Relaxed structures from a DFT study of a free-standing (001) film of 2 cation layers cut from non-polar orthorhombic (Pbcn) ZrO2; indexed on a 5.0 × 5.6 × 5.2 Å cell, bare

They can include metastable forms, forms that only their symmetry keeps from distorting, and reference structures, such as a clean host or a free molecule. Many lattices were held, and may come from another functional. Learned potentials proposed many of the starting structures, and made any amorphous part.

A bulk crystal (ZrO2), relaxed in r2SCAN+rVV10 with the lattice free:
{"group": "P4_2/nmc", "origin": 2, "cell": {"a": 3.595, "c": 5.204}, "sites": [["O", "4d", 0.25, 0.25, 0.4493], ["Zr", "2a", 0.25, 0.75, 0.25]]}

A bulk crystal (ZrO2), relaxed in r2SCAN+rVV10 with the lattice free:
{"group": "Pbcn", "cell": {"a": 5.029, "b": 5.615, "c": 5.183}, "sites": [["O", "8d", 0.2292, 0.0926, 0.9365], ["Zr", "4c", 0, 0.1983, 0.25]]}

A film (8 O and 4 Zr atoms), relaxed in r2SCAN+rVV10:
12
Lattice="5.0287 0 0 0 5.615 0 0 0 18.2" pbc="T T F"
O 3.403 2.306 6.993
O 4.136 5.115 6.994
Zr 4.74 1.169 7.872
Zr 2.8 3.976 7.872
O 1.1 2.698 8.598
O 1.411 5.505 8.597
O 3.996 0.707 9.628
O 3.545 3.515 9.627
Zr 2.096 1.458 10.14
Zr 0.416 4.265 10.14
O 1.307 0.071 11.206
O 1.206 2.879 11.207

A film (8 O and 4 Zr atoms), relaxed in r2SCAN+rVV10:
12
Lattice="5.0287 0 0 0 5.615 0 0 0 18.3" pbc="T T F"
O 0.846 2.234 6.998
O 3.36 5.041 6.998
Zr 4.546 0.818 7.766
Zr 2.032 3.626 7.766
O 3.48 2.415 8.48
O 0.965 5.222 8.48
O 4.065 0.411 9.82
O 1.551 3.218 9.82
Zr 2.998 2.007 10.534
Zr 0.484 4.814 10.534
O 1.67 0.592 11.302
O 4.184 3.399 11.302

A bulk crystal (ZrO2), relaxed in r2SCAN+rVV10 with the lattice free:
{"group": "Pbca", "cell": {"a": 5.085, "b": 10.068, "c": 5.263}, "sites": [["O", "8c", 0.0023, 0.5227, 0.7387], ["O", "8c", 0.1302, 0.2096, 0.3756], ["Zr", "8c", 0.2466, 0.6154, 0.0341]]}

A bulk crystal (ZrO2), relaxed in r2SCAN+rVV10 with the lattice free:
{"group": "Fm-3m", "cell": {"a": 5.08}, "sites": [["O", "8c", 0.25, 0.25, 0.25], ["Zr", "4a", 0, 0, 0]]}

A bulk crystal (ZrO2), relaxed in r2SCAN+rVV10 with the lattice free:
{"group": "P-43m", "cell": {"a": 5.104}, "sites": [["O", "4e", 0.2299, 0.2299, 0.7701], ["O", "4e", 0.2763, 0.2763, 0.2763], ["Zr", "1a", 0, 0, 0], ["Zr", "3c", 0, 0.5, 0.5]]}
